Relaxed structures from a DFT study of an N vacancy near the interface of SiO2 on GaN(1-100)

They can include metastable forms and reference structures, such as a clean host or a free molecule. Learned potentials proposed many of the starting structures, and made any amorphous part.

A periodic cell (Ga80H4N79O70Si35, charge -1), relaxed in HSE06:
268
Lattice="12.7344 0 0 0 10.3688 0 -0.7418 0.9081 25.2844" pbc="T T T"
N 10.874 4.729 0.421
Ga 10.872 2.752 0.592
N 4.552 4.855 0.65
Ga 1.371 8.075 0.634
N 10.8 9.911 0.626
N 1.427 10.064 0.624
Ga 1.379 2.822 0.705
N 7.694 4.629 0.706
N 1.383 4.776 0.687
Ga 7.71 8.034 0.716
Ga 10.912 7.961 0.67
Ga 4.561 2.893 0.828
Ga 4.518 8.078 0.846
Ga 7.698 2.712 0.948
N 4.56 10.035 0.88
N 7.653 10.003 0.915
Ga 12.469 0.266 1.486
Ga 12.469 5.454 1.487
N 12.474 2.221 1.564
Ga 9.32 5.382 1.556
Ga 2.949 5.513 1.626
N 9.321 7.329 1.631
N 12.532 7.401 1.601
Ga 9.309 0.228 1.722
N 9.372 2.174 1.719
N 2.951 2.253 1.698
Ga 6.15 5.437 1.673
N 6.136 7.38 1.703
N 2.891 7.457 1.714
Ga 2.913 0.302 1.78
N 6.086 2.222 1.844
Ga 6.107 0.283 1.862
N 12.438 9.982 3.307
Ga 12.481 2.869 3.408
N 9.335 4.785 3.419
N 12.496 4.832 3.357
Ga 9.345 2.831 3.52
Ga 2.944 2.881 3.514
N 2.961 4.842 3.451
N 6.142 4.804 3.504
Ga 6.136 8.004 3.546
Ga 9.335 7.986 3.474
Ga 12.527 8.038 3.451
N 9.298 9.941 3.512
Ga 6.123 2.853 3.625
Ga 2.902 8.067 3.563
N 2.837 10.024 3.612
N 6.099 9.952 3.623
N 1.328 2.295 4.342
Ga 10.933 5.442 4.347
Ga 10.918 0.229 4.362
N 7.752 2.186 4.447
N 10.935 2.198 4.398
Ga 4.537 5.435 4.423
Ga 7.759 5.423 4.398
Ga 1.349 5.468 4.38
N 4.526 7.38 4.441
N 7.752 7.367 4.425
N 10.941 7.383 4.383
Ga 4.478 0.235 4.492
Ga 7.73 0.224 4.461
Ga 1.117 0.332 4.518
N 4.512 2.191 4.453
N 1.341 7.435 4.493
Ga 1.356 2.821 6.205
Ga 10.933 2.85 6.225
N 4.58 4.721 6.241
N 1.392 4.779 6.206
N 7.776 4.772 6.233
N 10.951 4.807 6.195
Ga 10.989 8.012 6.229
N 10.889 9.95 6.19
Ga 4.521 2.758 6.286
Ga 7.758 2.818 6.272
Ga 4.585 7.974 6.292
Ga 7.781 8 6.265
N 4.586 9.921 6.289
N 7.754 9.949 6.278
Ga 1.547 8.13 6.377
Ga -0.137 0.285 6.854
N 2.906 2.043 7.122
N 12.5 2.239 7.145
Ga -0.18 5.442 7.134
Ga 9.372 5.417 7.15
Ga 2.874 10.325 7.144
Ga 9.36 10.598 7.147
N 6.161 2.167 7.169
N 9.353 2.19 7.174
Ga 2.989 5.354 7.161
Ga 6.173 5.388 7.153
N 6.192 7.337 7.179
N -0.136 7.4 7.173
N 9.394 7.363 7.153
Ga 6.155 10.579 7.176
N 3.075 7.252 7.281
N -0.15 9.981 8.836
Ga 2.965 2.738 8.938
Ga -0.209 2.825 8.959
Ga 6.179 2.81 8.991
Ga 9.361 2.821 9.009
N 2.978 4.704 8.989
N -0.197 4.789 8.98
N 6.195 4.761 8.998
N 9.377 4.772 8.994
Ga -0.139 8.034 9.006
Ga 6.171 7.978 9.011
Ga 9.4 8.006 8.976
N 6.178 9.929 8.997
N 9.376 9.96 8.978
Ga 3.007 7.972 9.089
N 3.013 9.912 9.052
Ga 11.01 10.596 9.82
N 1.371 2.144 9.854
N 4.586 2.146 9.866
N 7.761 2.191 9.948
N 10.953 2.187 9.922
Ga 1.396 5.42 9.894
Ga 4.575 5.391 9.874
Ga 7.793 5.385 9.929
Ga 10.961 5.41 9.93
N 7.801 7.336 9.862
N 10.995 7.365 9.924
Ga 1.392 10.546 9.879
Ga 4.589 10.558 9.921
Ga 7.769 10.602 9.867
N 4.597 7.34 10.013
N 1.423 7.367 10.073
Ga 1.397 2.845 11.617
Ga 7.803 8.015 11.639
Ga 4.571 2.817 11.655
Ga 10.965 2.832 11.75
N 1.386 4.809 11.712
N 4.588 4.771 11.685
Ga 10.994 7.995 11.739
N 1.4 9.908 11.724
N 4.57 9.931 11.749
N 10.992 9.942 11.66
N 7.75 9.959 11.668
Ga 7.739 2.813 11.804
N 7.813 4.756 11.796
N 10.931 4.783 11.788
Ga 4.612 7.997 11.854
Ga 1.433 7.991 11.984
N 2.966 2.201 12.508
Ga 9.372 10.561 12.543
N -0.146 2.131 12.602
N 9.367 2.125 12.62
Ga 3.008 5.386 12.649
Ga 6.173 5.354 12.647
N 6.29 7.311 12.621
N 9.36 7.408 12.632
N 6.117 2.121 12.723
Ga -0.188 5.351 12.731
Ga -0.177 10.53 12.651
Ga 6.17 10.526 12.669
Ga 2.974 10.586 12.69
Ga 9.372 5.428 12.793
N -0.214 7.306 12.892
N 3.136 7.344 13.106
H 9.402 2.382 13.606
Si 2.906 2.836 14.145
Si 0.054 2.746 14.226
O -0.17 4.325 14.237
O 2.898 4.421 14.15
O 6 4.389 14.18
Si 9.26 8.17 14.231
O 6.146 9.523 14.197
O -0.22 9.608 14.235
O 9.225 9.762 14.15
H 2.857 10.254 14.172
Si 5.766 2.82 14.319
Si 6.415 7.953 14.257
Si 12.176 8.069 14.486
O 9.47 5.046 14.583
O 1.52 2.281 14.772
O 4.284 2.327 14.804
Si 3.669 7.47 14.874
O 7.877 7.6 14.885
O 10.639 7.737 14.927
O 5.249 7.078 14.956
O 11.667 1.931 15.055
O 6.662 2.154 15.453
O 0.194 7.4 15.744
O 3.711 8.907 15.674
O 2.885 6.441 15.839
Si 9.361 4.728 16.15
O 7.899 4.156 16.5
Si 11.377 2.32 16.587
O 10.385 3.558 16.587
Si 7.267 2.729 16.826
O 8.254 1.519 17.153
O 0.035 2.751 17.268
O 9.606 5.882 17.254
Si 3.906 9.166 17.276
O 10.784 1.063 17.407
Si 0.11 7.592 17.36
Si 2.803 6.422 17.466
O 0.402 9.166 17.585
O 2.797 10.292 17.631
O 1.26 6.596 17.917
O 3.641 7.716 17.961
O 5.283 9.644 18.007
O 6.303 2.99 18.08
Si 9.374 1.118 18.197
O 3.43 5.11 18.161
O 11.495 7.282 18.168
Si 1.448 9.995 18.475
Si 10.121 6.563 18.617
Si 0.445 2.519 18.808
O 9.033 10.068 18.803
O 0.824 0.978 19.047
O 1.665 3.468 19.117
O 8.952 7.556 19.115
O 9.436 2.277 19.324
O 4.169 2.853 19.419
Si 3.11 4.056 19.355
Si 5.751 2.592 19.534
Si 5.629 9.875 19.6
O 1.855 9.024 19.675
O 6.046 1.046 19.835
O 11.975 2.955 19.77
Si 8.56 8.936 19.83
O 10.429 5.647 19.941
O 6.944 9.012 20.035
Si 10.612 2.426 20.429
O 4.315 9.601 20.526
O 6.409 3.438 20.752
O 3.103 4.731 20.811
O 3.332 7.281 20.95
Si 2.918 8.816 20.852
O 10.896 0.938 20.951
O 8.162 5.355 21.156
O 5.467 5.826 21.238
O 9.426 9.125 21.198
Si 9.763 5.117 21.331
O 10.107 3.538 21.477
Si 6.694 4.809 21.556
Si 3.872 5.918 21.552
O 12.049 9.022 21.796
Si 10.704 9.944 21.795
O 2.045 9.204 22.142
O 10.33 5.797 22.718
Si 0.572 9.331 22.812
O 3.465 5.82 23.124
O 0.283 10.909 23.142
O 6.713 4.702 23.175
O 10.474 10.466 23.294
O 8.152 11.066 23.824
O 2.59 0.904 23.877
O 5.368 11.078 23.929
O 8.254 6.635 23.956
Si 9.859 6.494 24.12
O 5.608 6.826 24.132
O 0.554 8.471 24.17
Si 9.685 1.059 24.284
Si 1.064 1.316 24.297
Si 6.887 5.878 24.267
O 10.026 2.624 24.36
O 0.76 2.879 24.383
Si 4.02 6.64 24.395
O 10.424 7.952 24.383
H 7.005 8.745 24.486
Si 6.806 1.183 24.563
Si 3.979 1.316 24.552
O 4.031 2.908 24.569
O 3.465 8.118 24.555
O 6.89 2.755 24.669
H 0.678 6.022 25.008

A periodic cell (Ga80H4N79O70Si35, charge -2, net moment 1 μB), relaxed in HSE06:
268
Lattice="12.7344 0 0 0 10.3688 0 -0.7418 0.9081 25.2844" pbc="T T T"
N 10.87 4.721 0.41
Ga 10.873 2.742 0.592
N 4.558 4.849 0.641
Ga 1.369 8.06 0.63
N 10.789 9.901 0.61
N 1.432 10.05 0.605
Ga 1.382 2.807 0.702
N 7.695 4.622 0.701
N 1.386 4.762 0.68
Ga 7.71 8.028 0.723
Ga 10.909 7.951 0.665
Ga 4.564 2.885 0.827
Ga 4.52 8.072 0.841
N 4.568 10.028 0.869
N 7.656 9.998 0.917
Ga 7.702 2.704 0.954
Ga 12.467 0.25 1.47
N 12.476 2.205 1.55
Ga 12.47 5.436 1.486
Ga 9.322 5.375 1.561
Ga 2.949 5.502 1.625
N 9.32 7.322 1.631
N 12.525 7.381 1.579
Ga 9.316 0.218 1.734
N 2.956 2.239 1.686
N 9.376 2.166 1.719
Ga 6.15 5.433 1.676
N 2.895 7.445 1.695
N 6.134 7.377 1.704
Ga 2.915 0.289 1.774
N 6.088 2.217 1.843
Ga 6.105 0.276 1.871
N 12.483 4.795 3.341
N 12.422 9.956 3.265
Ga 12.49 2.835 3.41
N 2.979 4.816 3.436
N 9.333 4.776 3.417
Ga 12.526 8.018 3.439
Ga 9.354 2.821 3.526
Ga 2.95 2.859 3.513
N 6.146 4.801 3.501
Ga 9.338 7.982 3.482
N 9.305 9.936 3.524
Ga 6.125 2.849 3.627
Ga 6.131 8.004 3.554
Ga 2.892 8.05 3.556
N 2.848 10.007 3.588
N 6.097 9.952 3.634
N 1.34 2.27 4.338
Ga 10.938 5.43 4.347
Ga 10.949 0.21 4.383
N 7.756 2.185 4.447
N 10.939 2.181 4.398
Ga 1.348 5.423 4.356
Ga 4.536 5.442 4.419
Ga 7.761 5.422 4.4
N 1.331 7.354 4.422
N 4.52 7.385 4.44
N 7.749 7.366 4.426
N 10.94 7.37 4.383
Ga 4.462 0.231 4.509
Ga 7.734 0.223 4.47
Ga 1.113 0.264 4.528
N 4.521 2.188 4.457
Ga 1.372 2.81 6.207
Ga 10.946 2.834 6.228
N 1.391 4.772 6.194
N 4.588 4.751 6.235
N 7.775 4.775 6.235
N 10.946 4.794 6.19
Ga 11.002 8.016 6.234
N 10.938 9.952 6.217
Ga 4.539 2.792 6.286
Ga 7.766 2.818 6.275
Ga 4.543 7.999 6.298
Ga 7.774 8.008 6.267
Ga 1.497 8.136 6.306
N 4.526 9.945 6.315
N 7.752 9.957 6.288
Ga 0.003 0.28 6.872
N 2.951 2.14 7.141
N 12.508 2.255 7.149
Ga -0.18 5.425 7.13
Ga 6.171 5.411 7.149
Ga 9.376 5.42 7.144
Ga 9.385 10.592 7.147
N 6.171 2.175 7.17
N 9.358 2.186 7.176
Ga 2.98 5.363 7.154
N -0.155 7.368 7.184
N 6.176 7.36 7.175
N 9.388 7.367 7.152
Ga 2.769 10.414 7.189
Ga 6.129 10.585 7.172
N 3.045 7.262 7.275
Ga 2.974 2.773 8.947
N -0.163 9.965 8.891
Ga -0.202 2.823 8.958
Ga 6.18 2.82 8.988
Ga 9.367 2.821 9.005
N 2.977 4.734 9.001
N -0.196 4.787 8.991
N 6.192 4.773 8.996
N 9.376 4.774 8.993
Ga -0.143 8.028 9.003
Ga 6.165 7.993 9.008
Ga 9.398 8.009 8.973
N 6.176 9.943 9.002
N 9.373 9.963 8.987
Ga 2.996 7.985 9.074
N 3.021 9.916 9.091
Ga 11.007 10.593 9.831
N 1.379 2.15 9.861
N 4.593 2.159 9.877
N 10.954 2.188 9.929
Ga 1.393 5.432 9.897
Ga 4.574 5.41 9.873
Ga 7.792 5.393 9.922
Ga 10.961 5.411 9.927
N 7.795 7.344 9.864
N 10.985 7.362 9.933
Ga 1.391 10.547 9.885
Ga 4.589 10.569 9.93
Ga 7.768 10.61 9.864
N 7.763 2.2 9.951
N 4.594 7.354 10.014
N 1.419 7.372 10.084
Ga 1.398 2.852 11.617
Ga 7.799 8.025 11.637
Ga 4.573 2.829 11.658
Ga 10.964 2.835 11.748
N 1.384 4.816 11.722
N 4.588 4.784 11.69
Ga 10.988 8.002 11.739
N 1.401 9.918 11.747
N 10.983 9.947 11.682
N 7.748 9.969 11.674
Ga 7.739 2.821 11.8
N 7.811 4.765 11.796
N 10.929 4.787 11.794
Ga 4.611 8.01 11.85
N 4.575 9.944 11.768
Ga 1.426 8.001 11.977
N 2.968 2.215 12.518
N -0.145 2.137 12.608
N 9.365 2.134 12.627
Ga 3.006 5.396 12.647
Ga 6.173 5.365 12.645
N 6.288 7.323 12.628
N 9.354 7.415 12.64
Ga 9.367 10.569 12.553
N 6.119 2.133 12.731
Ga -0.191 5.357 12.731
Ga -0.179 10.533 12.661
Ga 6.171 10.535 12.678
Ga 2.975 10.596 12.7
Ga 9.37 5.434 12.788
N -0.219 7.313 12.899
N 3.138 7.352 13.114
H 9.398 2.397 13.61
Si 2.908 2.851 14.149
Si 0.056 2.756 14.226
O -0.177 4.334 14.246
O 2.901 4.436 14.156
O 6.006 4.405 14.186
Si 9.256 8.176 14.236
O 6.153 9.533 14.212
O 9.216 9.768 14.164
H 2.868 10.286 14.189
Si 5.768 2.836 14.319
Si 6.416 7.961 14.261
O -0.225 9.613 14.252
Si 12.171 8.072 14.487
O 9.461 5.046 14.584
O 1.522 2.301 14.782
O 4.286 2.349 14.816
Si 3.67 7.474 14.869
O 7.876 7.604 14.896
O 10.634 7.743 14.936
O 5.251 7.089 14.969
O 11.672 1.932 15.055
O 6.666 2.167 15.453
O 0.189 7.397 15.747
O 3.705 8.91 15.676
O 2.888 6.448 15.844
Si 9.358 4.73 16.148
O 7.897 4.167 16.519
Si 11.372 2.317 16.583
O 10.373 3.55 16.584
Si 7.264 2.737 16.828
O 8.246 1.522 17.159
O 0.023 2.754 17.275
O 9.62 5.88 17.254
Si 3.908 9.167 17.273
O 10.779 1.058 17.4
Si 0.112 7.593 17.359
Si 2.806 6.427 17.466
O 0.406 9.168 17.583
O 2.802 10.296 17.636
O 1.264 6.599 17.92
O 3.643 7.72 17.965
O 5.287 9.644 18.003
O 6.295 2.991 18.08
Si 9.372 1.12 18.194
O 3.435 5.115 18.164
O 11.5 7.287 18.177
Si 1.452 9.995 18.474
Si 10.126 6.562 18.617
Si 0.444 2.52 18.81
O 9.029 10.072 18.805
O 0.827 0.979 19.047
O 1.667 3.47 19.103
O 8.954 7.557 19.107
O 9.444 2.284 19.316
O 4.166 2.852 19.422
Si 3.11 4.058 19.354
Si 5.748 2.588 19.533
Si 5.63 9.871 19.596
O 1.856 9.023 19.672
O 6.044 1.042 19.831
O 11.984 2.956 19.783
Si 8.561 8.935 19.828
O 10.428 5.645 19.94
O 6.945 9.008 20.031
Si 10.614 2.423 20.428
O 4.316 9.595 20.522
O 6.41 3.43 20.75
O 3.095 4.728 20.811
Si 2.92 8.809 20.848
O 10.893 0.929 20.934
O 3.336 7.274 20.936
O 8.16 5.348 21.149
O 5.464 5.814 21.23
O 9.428 9.12 21.194
Si 9.761 5.113 21.331
O 10.104 3.532 21.474
Si 6.693 4.801 21.557
Si 3.871 5.913 21.552
O 12.051 9.02 21.785
Si 10.706 9.941 21.791
O 2.047 9.192 22.136
O 10.332 5.792 22.712
Si 0.573 9.325 22.807
O 3.461 5.819 23.119
O 0.292 10.905 23.126
O 6.71 4.688 23.171
O 10.475 10.474 23.281
O 8.145 11.059 23.81
O 2.599 0.902 23.862
O 8.25 6.618 23.936
O 5.373 11.076 23.92
Si 9.855 6.487 24.118
O 5.611 6.813 24.113
O 0.551 8.46 24.158
Si 9.676 1.055 24.279
Si 1.071 1.307 24.29
Si 6.887 5.865 24.267
O 10.015 2.62 24.351
O 0.765 2.87 24.371
Si 4.025 6.635 24.394
O 10.405 7.952 24.364
Si 3.985 1.312 24.549
O 3.479 8.117 24.54
H 7.002 8.735 24.491
Si 6.809 1.177 24.567
O 4.038 2.905 24.562
O 6.897 2.749 24.671
H 0.679 6.008 25.002
